Relaxed point defects in ZrW2O8 (P213)

Each is one defect in a periodic cell, named by the atoms that it adds and removes. Nearby atoms may have rearranged, and its site needn't be the most stable one. Unless it was free, the lattice is the bulk crystal's, which may come from another functional.

Te in place of one Zr atom (O64TeW16Zr7, charge +2), loosely relaxed in r2SCAN:
88
Lattice="9.2094 9.2094 0 9.2094 0 -9.2094 0 9.2094 -9.2094" pbc="T T T"
O 16.623 16.726 -18.085
O 14.093 15.495 -16.707
O 12.042 13.298 -16.526
Te 11.484 11.483 -16.146
Zr 16.077 16.127 -16.136
O 11.168 9.628 -15.846
O 13.298 11.102 -15.588
O 15.488 18.088 -15.607
O 8.785 7.484 -15.49
W 10.144 8.413 -14.76
O 11.103 12.04 -14.331
O 15.61 15.552 -14.235
O 13.664 13.663 -13.965
O 9.294 9.639 -13.914
O 6.389 10.89 -13.485
O 15.494 10.92 -13.535
O 10.936 7.546 -13.39
W 14.656 14.656 -12.972
W 10.621 12.389 -12.568
O 8.908 12.042 -12.22
O 18.087 12.022 -12.143
O 10.922 14.091 -12.133
O 13.391 15.609 -12.075
O 10.889 4.933 -12.03
O 15.552 13.393 -12.017
O 6.808 6.814 -11.607
Zr 16.127 11.492 -11.551
Zr 11.494 6.891 -11.479
O 11.581 11.405 -11.523
Zr 6.94 11.495 -11.528
Zr 11.491 16.077 -11.501
O 7.573 9.532 -11.076
O 12.071 8.78 -10.957
O 16.727 9.545 -11.004
O 2.931 8.784 -10.936
O 5.028 10.938 -10.872
O 14.233 11.014 -10.923
O 9.542 16.622 -10.904
O 9.529 7.343 -10.848
W 7.814 7.817 -10.604
W 3.659 10.144 -10.006
W 12.982 10.05 -10.015
O 7.487 2.931 -9.635
O 7.463 12.071 -9.639
O 12.041 6.202 -9.511
O 12.02 15.49 -9.539
O 9.421 13.964 -9.335
O 9.641 4.506 -9.123
O 13.962 9.083 -8.997
O 7.344 7.575 -8.888
O 4.506 9.293 -8.781
O 11.998 10.995 -8.819
O 2.575 11.169 -8.791
W 8.404 12.982 -8.368
W 8.416 3.659 -8.275
W 12.39 5.851 -7.798
W 3.207 6.017 -7.814
O 7.548 5.028 -7.482
O 4.936 6.389 -7.532
O 9.603 11.999 -7.425
O 12.088 13.523 -7.382
O 7.494 14.232 -7.405
O 9.629 2.573 -7.25
O 7.072 2.387 -6.996
O 6.899 11.581 -7.01
Zr 6.892 6.94 -6.925
Zr 11.538 11.537 -6.883
O 11.409 6.896 -6.836
O 2.218 7.074 -6.819
O 6.201 8.907 -6.377
O 10.996 9.601 -6.421
O 8.781 7.464 -6.347
O 13.523 11.038 -6.334
W 6.016 1.395 -6.004
W 5.852 10.62 -6.029
W 10.052 8.405 -5.437
O 6.427 6.313 -5.035
O 11.038 12.086 -4.897
O 4.459 4.456 -4.753
O 9.085 9.424 -4.455
O 11.013 7.494 -4.186
W 5.447 5.448 -3.763
W 1.395 3.205 -3.194
O 4.172 6.425 -2.899
O 6.313 4.176 -2.783
O 6.81 6.818 -2.395
O 2.386 2.211 -2.138
W 7.818 7.82 -1.39

Te in place of one Zr atom (O64TeW16Zr7), loosely relaxed in r2SCAN:
88
Lattice="9.2094 9.2094 0 9.2094 0 -9.2094 0 9.2094 -9.2094" pbc="T T T"
O 16.624 16.721 -18.1
O 14.212 15.61 -16.807
Te 11.56 11.561 -16.069
Zr 16.107 16.141 -16.138
O 11.091 9.652 -15.791
O 8.837 7.463 -15.621
O 15.519 18.09 -15.561
W 10.086 8.464 -14.782
O 15.6 15.535 -14.24
O 10.769 12.065 -13.98
O 13.637 13.637 -13.991
O 9.09 9.545 -13.899
O 10.945 7.594 -13.454
O 15.615 10.817 -13.417
O 6.378 10.904 -13.413
W 14.63 14.63 -12.997
W 10.508 12.458 -12.279
O 18.089 12.067 -12.11
O 13.385 15.599 -12.092
O 10.905 5.004 -12.039
O 15.534 13.386 -12.027
O 10.819 14.212 -12.013
O 8.804 12.026 -11.899
O 6.789 6.793 -11.622
Zr 11.495 6.982 -11.561
Zr 16.139 11.489 -11.522
Zr 11.489 16.108 -11.487
Zr 6.857 11.495 -11.435
O 11.603 11.518 -11.297
O 12.045 8.906 -11.118
O 2.793 8.837 -10.955
O 7.483 9.517 -11.012
O 16.718 9.525 -11.005
O 9.516 7.405 -10.938
O 14.239 11.067 -10.882
O 9.525 16.623 -10.91
O 4.963 10.944 -10.826
W 7.797 7.798 -10.62
W 12.954 10.081 -10.063
W 3.635 10.085 -9.956
O 7.463 2.791 -9.583
O 12.025 6.521 -9.612
O 7.299 12.046 -9.511
O 12.066 15.523 -9.536
O 9.279 13.922 -9.425
O 9.544 4.515 -9.335
O 13.914 8.997 -9.132
O 7.41 7.485 -8.899
O 4.518 9.087 -8.875
O 2.628 11.094 -8.769
O 12.036 10.927 -8.743
W 8.464 3.634 -8.336
W 8.354 12.958 -8.34
W 12.457 6.144 -7.909
W 3.277 6.023 -7.817
O 12.055 4.446 -7.641
O 7.592 4.964 -7.481
O 5.007 6.381 -7.513
O 9.681 12.044 -7.499
O 12.165 13.517 -7.416
O 7.536 14.24 -7.35
O 9.652 2.623 -7.333
O 7.038 2.393 -6.934
Zr 6.986 6.856 -6.922
O 7.134 11.603 -6.896
Zr 11.561 11.563 -6.859
O 2.276 7.038 -6.813
O 11.525 7.134 -6.814
O 8.91 7.297 -6.37
O 6.523 8.805 -6.396
O 10.92 9.681 -6.38
O 4.446 10.774 -6.363
O 13.515 11.004 -6.259
W 6.144 10.508 -5.963
W 6.02 1.391 -5.934
W 10.082 8.356 -5.462
O 6.488 6.23 -5.029
O 11.001 12.164 -4.905
O 4.449 4.447 -4.761
O 8.996 9.282 -4.5
O 11.071 7.538 -4.179
W 5.44 5.44 -3.768
W 1.39 3.274 -3.19
O 4.178 6.485 -2.978
O 6.231 4.179 -2.722
O 6.794 6.797 -2.41
O 2.393 2.271 -2.176
W 7.803 7.804 -1.405

Te in place of one Zr atom (O64TeW16Zr7, charge +1, atomic moments summing to 1 μB), loosely relaxed in r2SCAN:
88
Lattice="9.2094 9.2094 0 9.2094 0 -9.2094 0 9.2094 -9.2094" pbc="T T T"
O 16.633 16.74 -18.08
O 14.139 15.582 -16.725
O 12.109 13.432 -16.626
Te 11.495 11.496 -16.134
Zr 16.094 16.141 -16.128
O 11.134 9.575 -15.834
O 15.51 18.102 -15.597
O 8.802 7.461 -15.516
O 13.43 11.002 -15.518
W 10.126 8.417 -14.747
O 11.002 12.109 -14.199
O 15.621 15.559 -14.224
O 13.669 13.668 -13.96
O 9.228 9.6 -13.888
O 6.388 10.903 -13.465
O 15.582 10.902 -13.49
O 10.955 7.556 -13.391
W 14.66 14.661 -12.967
W 10.598 12.422 -12.457
O 8.88 12.045 -12.127
O 18.101 12.032 -12.12
O 13.401 15.619 -12.069
O 10.904 4.952 -12.029
O 15.558 13.404 -12.007
O 10.903 14.137 -12.046
O 6.812 6.819 -11.601
Zr 11.5 6.91 -11.492
Zr 6.926 11.501 -11.508
Zr 16.14 11.499 -11.535
Zr 11.498 16.093 -11.487
O 11.596 11.428 -11.444
O 7.569 9.537 -11.058
O 2.902 8.8 -10.958
O 12.067 8.813 -11.001
O 16.737 9.548 -10.996
O 9.534 7.36 -10.852
O 5.027 10.955 -10.864
O 14.24 11.023 -10.925
O 9.545 16.632 -10.892
W 7.82 7.821 -10.598
W 3.671 10.125 -10.003
W 12.977 10.06 -10.037
O 7.46 2.901 -9.618
O 7.417 12.067 -9.605
O 12.043 6.296 -9.537
O 12.03 15.512 -9.524
O 9.378 13.954 -9.359
O 9.599 4.529 -9.192
O 13.954 9.062 -9.038
O 7.363 7.571 -8.882
O 4.529 9.228 -8.819
O 12.01 10.973 -8.801
O 2.585 11.136 -8.846
W 8.382 12.978 -8.359
W 8.416 3.671 -8.294
W 3.23 6.002 -7.807
W 12.424 5.964 -7.82
O 7.555 5.028 -7.465
O 4.955 6.39 -7.517
O 9.62 12.013 -7.448
O 12.137 13.494 -7.414
O 7.495 14.242 -7.396
O 9.574 2.583 -7.285
O 7.003 2.42 -6.987
O 6.978 11.598 -6.987
Zr 6.912 6.927 -6.918
Zr 11.536 11.537 -6.884
O 2.225 7.004 -6.786
O 11.433 6.979 -6.819
O 6.295 8.881 -6.376
O 10.972 9.62 -6.409
O 8.815 7.416 -6.35
O 13.493 11.006 -6.284
W 6.001 1.401 -5.98
W 5.963 10.598 -5.996
W 10.062 8.383 -5.441
O 6.448 6.306 -5.021
O 11.005 12.136 -4.927
O 4.464 4.461 -4.749
O 9.063 9.381 -4.464
O 11.024 7.495 -4.178
W 5.453 5.453 -3.757
W 1.401 3.228 -3.209
O 4.186 6.445 -2.906
O 6.305 4.188 -2.762
O 6.814 6.82 -2.389
O 2.419 2.217 -2.209
W 7.823 7.825 -1.385
